Relaxed crystal structures

Ru2CrGe (Fm-3m), relaxed in PBEsol:
{"group": "Fm-3m", "cell": {"a": 5.932}, "sites": [["Ru", "8c", 0.25, 0.25, 0.25], ["Cr", "4a", 0, 0, 0], ["Ge", "4b", 0.5, 0.5, 0.5]]}

Cr2MnRu3Ge2 (P-4m2), relaxed in PBEsol:
{"group": "P-4m2", "cell": {"a": 4.148, "c": 5.878}, "sites": [["Mn", "1a", 0, 0, 0], ["Ru", "1b", 0.5, 0.5, 0], ["Ru", "1c", 0.5, 0.5, 0.5], ["Ru", "1d", 0, 0, 0.5], ["Cr", "2g", 0, 0.5, 0.2406], ["Ge", "2g", 0, 0.5, 0.7538]]}

Cr3TcRu5Ge3 (P3m1), relaxed in PBEsol:
{"group": "P3m1", "cell": {"a": 4.198, "c": 10.285}, "sites": [["Tc", "1a", 0, 0, 0], ["Ge", "1a", 0, 0, 0.2503], ["Ru", "1a", 0, 0, 0.4996], ["Cr", "1a", 0, 0, 0.7521], ["Ru", "1c", "2/3", "1/3", 0.3342], ["Ge", "1c", "2/3", "1/3", 0.5826], ["Ru", "1c", "2/3", "1/3", 0.8303], ["Cr", "1c", "2/3", "1/3", 0.0812], ["Ru", "1b", "1/3", "2/3", 0.6653], ["Ge", "1b", "1/3", "2/3", 0.9165], ["Ru", "1b", "1/3", "2/3", 0.1695], ["Cr", "1b", "1/3", "2/3", 0.4164]]}

Cr2TcRu3Ge2 (Pmmm), relaxed in PBEsol:
{"group": "Pmmm", "cell": {"a": 4.205, "b": 8.398, "c": 5.933}, "sites": [["Tc", "2q", 0, 0, 0.249], ["Cr", "1b", 0.5, 0, 0], ["Ge", "1d", 0.5, 0, 0.5], ["Ru", "4v", 0.5, 0.2521, 0.2502], ["Cr", "2n", 0, 0.2426, 0.5], ["Ge", "2m", 0, 0.2533, 0], ["Ru", "2r", 0, 0.5, 0.2511], ["Cr", "1f", 0.5, 0.5, 0], ["Ge", "1h", 0.5, 0.5, 0.5]]}

Cr3Ge (Pm-3n), relaxed in PBEsol:
{"group": "Pm-3n", "cell": {"a": 4.528}, "sites": [["Ge", "2a", 0, 0, 0], ["Cr", "6c", 0.25, 0, 0.5]]}
